Relaxed surfaces of Fe (Im-3m)

Miller indices refer to the conventional cell with roughly a = 2.9 Å. A slab's termination, or an adsorbate's site, needn't be the most stable one. Unless it was free, the lattice is the bulk crystal's, which may come from another functional.

A (110) slab (Fe8, net moment 21.6 μB), relaxed in r2SCAN+rVV10:
8
Lattice="2.474 0 0 -0.8247 2.3325 0 0 0 28.2803" pbc="T T F"
Fe 0 0 7.093
Fe 0.825 1.166 9.089
Fe 0 0 11.109
Fe 0.825 1.166 13.13
Fe 0 0 15.15
Fe 0.825 1.166 17.171
Fe 0 0 19.191
Fe 0.825 1.166 21.187

A (100) slab (Fe11, net moment 30.2 μB), relaxed in r2SCAN+rVV10:
11
Lattice="2.8568 0 0 0 2.8568 0 0 0 28.4238" pbc="T T F"
Fe 0 0 7.112
Fe 1.428 1.428 8.468
Fe 0 0 9.92
Fe 1.428 1.428 11.352
Fe 0 0 12.779
Fe 1.428 1.428 14.212
Fe 0 0 15.645
Fe 1.428 1.428 17.072
Fe 0 0 18.504
Fe 1.428 1.428 19.956
Fe 0 0 21.312

A (310) slab (Fe14, net moment 38.3 μB), relaxed in r2SCAN+rVV10:
14
Lattice="2.8568 0 0 -1.4284 4.5169 0 0 0 25.884" pbc="T T F"
Fe 0 0.093 7.161
Fe 0 2.717 7.924
Fe 1.428 0.906 8.883
Fe 1.428 3.6 9.771
Fe 0 1.808 10.695
Fe 0 4.514 11.586
Fe 1.428 2.713 12.496
Fe 0 0.901 13.388
Fe 0 3.616 14.298
Fe 1.428 1.805 15.19
Fe 0 0.014 16.113
Fe 0 2.707 17.001
Fe 1.428 0.897 17.96
Fe 1.428 3.521 18.723

A (211) slab (Fe13, net moment 35.3 μB), relaxed in r2SCAN+rVV10:
13
Lattice="2.474 0 0 0 4.0401 0 0 0 28.1352" pbc="T T F"
Fe 2.289 0 7.141
Fe 0.869 2.02 8.207
Fe 1.649 0 9.419
Fe 0.017 2.02 10.583
Fe 0.837 0 11.744
Fe 1.66 2.02 12.903
Fe 0 0 14.068
Fe 0.814 2.02 15.232
Fe 1.637 0 16.391
Fe 2.457 2.02 17.553
Fe 0.825 0 18.716
Fe 1.605 2.02 19.928
Fe 0.185 0 20.994

A (411) slab (Fe16, net moment 44.5 μB), relaxed in r2SCAN+rVV10:
16
Lattice="4.0401 0 0 -2.02 4.2851 0 0 0 24.2402" pbc="T T F"
Fe 0 0.248 7.105
Fe 2.02 1.996 7.76
Fe 0 3.804 8.321
Fe 0 1.447 9.103
Fe 2.02 3.35 9.753
Fe 2.02 0.957 10.432
Fe 0 2.863 11.111
Fe 0 0.476 11.784
Fe 2.02 2.381 12.456
Fe 0 4.279 13.129
Fe 0 1.9 13.809
Fe 2.02 3.792 14.488
Fe 2.02 1.41 15.137
Fe 0 3.338 15.919
Fe 0 0.861 16.481
Fe 2.02 2.609 17.135

A (111) slab (Fe14, net moment 38.4 μB), relaxed in r2SCAN+rVV10:
14
Lattice="4.0401 0 0 2.02 3.4988 0 0 0 24.8608" pbc="T T F"
Fe 0 0 7.195
Fe 2.02 1.166 7.971
Fe 4.04 2.333 8.62
Fe 0 0 9.553
Fe 2.02 1.166 10.377
Fe 4.04 2.333 11.189
Fe 0 0 12.03
Fe 2.02 1.166 12.83
Fe 4.04 2.333 13.672
Fe 0 0 14.484
Fe 2.02 1.166 15.307
Fe 4.04 2.333 16.241
Fe 0 0 16.89
Fe 2.02 1.166 17.666

A (321) slab (Fe14, net moment 38.6 μB), relaxed in r2SCAN+rVV10:
14
Lattice="2.474 0 0 -0.8247 6.1713 0 0 0 24.0655" pbc="T T F"
Fe 2.333 0.045 7.165
Fe -0.025 3.989 7.81
Fe 0.858 1.784 8.59
Fe 0.795 5.737 9.378
Fe 1.655 3.532 10.113
Fe -0.003 1.325 10.897
Fe -0.01 5.287 11.664
Fe 0.835 3.089 12.402
Fe 1.653 0.88 13.168
Fe 1.643 4.844 13.953
Fe 0.029 2.638 14.687
Fe 0.792 0.42 15.476
Fe 0.849 4.386 16.255
Fe 1.79 2.159 16.9
